Relaxed point defects in Ta3Al2C (P4132)

Each is one defect in a periodic cell, named by the atoms that it adds and removes. Nearby atoms may have rearranged, and its site needn't be the most stable one. Unless it was free, the lattice is the bulk crystal's, which may come from another functional.

One interstitial He atom (Al32C16HeTa48), relaxed in PBEsol with the lattice free:
97
Lattice="-7.0337 -7.0402 -7.0298 -7.0412 -7.0418 7.039 -7.0398 7.048 -7.0314" pbc="T T T"
Al -12.8 -1.26 -11.823
C -11.435 2.609 -11.415
Al -11.038 -0.488 -10.064
Ta -11.99 -3.19 -9.668
Al -16.316 -2.241 -9.28
Ta -13.753 -0.874 -9.114
Ta -14.382 -4.391 -8.483
Al -18.86 -5.759 -8.296
Al -11.819 1.274 -8.303
Al -11.835 -5.709 -8.242
C -13.193 -2.625 -7.911
Ta -9.104 0.327 -7.916
Al -17.092 -4.013 -7.529
Al -10.044 -3.988 -7.522
Al -10.062 3.044 -7.536
Ta -11.431 -1.431 -7.353
Ta -14.955 -2.075 -6.72
Ta -7.928 -2.065 -6.724
Ta -7.916 4.971 -6.725
Al -13.581 -6.56 -6.534
Al -20.616 -6.538 -6.542
Al -13.584 0.499 -6.545
Ta -12.621 -3.827 -6.161
C -9.681 -0.866 -6.154
Al -15.316 -4.804 -5.775
Al -8.3 -4.793 -5.776
Al -8.305 2.26 -5.77
Ta -17.898 -6.162 -5.587
Ta -10.866 -6.157 -5.582
Ta -10.877 0.894 -5.594
Ta -10.246 -2.631 -4.958
Al -12.797 -8.311 -4.777
Al -12.805 -1.258 -4.789
Al -5.991 -1.26 -4.799
Ta -15.505 -7.361 -4.393
Ta -8.473 -7.357 -4.403
C -11.432 -4.393 -4.397
Ta -8.514 -0.3 -4.387
C -4.396 2.668 -4.386
Al -7.56 -3.063 -3.997
Al -14.543 -3.028 -4.009
Al -7.525 4.019 -4.011
Ta -13.182 -5.595 -3.83
Ta -6.158 -5.605 -3.843
Ta -6.128 1.435 -3.842
Ta -16.696 -4.977 -3.19
Ta -9.67 -4.962 -3.206
Ta -9.68 2.093 -3.198
Al -11.035 -7.53 -3.026
Al -11.055 -0.479 -3.026
Al -4.022 -0.381 -2.856
Ta -11.991 -10.24 -2.631
C -14.937 -6.165 -2.633
C -7.912 -6.163 -2.641
Ta -11.999 -3.195 -2.641
Ta -4.956 -3.229 -2.635
C -7.906 0.898 -2.649
Al -9.292 -2.237 -2.251
Al -16.316 -9.282 -2.249
Ta -13.75 -7.922 -2.07
Ta -13.763 -0.869 -2.074
Ta -6.709 -0.876 -2.089
Ta -14.386 -11.432 -1.438
Ta -14.387 -4.393 -1.441
Ta -7.344 -4.403 -1.449
Al -11.81 -5.76 -1.283
C -13.191 -9.676 -0.867
Ta -9.102 -6.717 -0.886
C -13.196 -2.628 -0.883
C -6.152 -2.64 -0.889
Ta -9.108 0.318 -0.897
Ta -2.069 0.324 -0.876
Al -10.055 -3.997 -0.498
Ta -11.424 -8.475 -0.325
Ta -11.433 -1.432 -0.321
Ta -4.406 -1.44 -0.3
Ta -7.904 -2.069 0.306
Al -13.571 -6.525 0.477
Ta -12.624 -10.86 0.897
C -9.686 -7.911 0.894
Ta -12.632 -3.819 0.876
Ta -5.589 -3.837 0.875
C -9.665 -0.874 0.869
C -2.637 -0.88 0.872
Al -8.295 -4.781 1.263
Ta -10.844 -6.056 1.393
Ta -10.146 -9.822 2.044
Ta -10.239 -2.627 2.069
Ta -3.199 -2.639 2.069
He -11.076 -8.344 2.388
Ta -8.473 -7.344 2.63
C -4.397 -4.396 2.636
Al -7.525 -3.027 3.026
Ta -6.156 -5.594 3.2
Ta -9.672 -4.955 3.83
C -7.915 -6.154 4.397
Al -9.303 -9.284 4.757
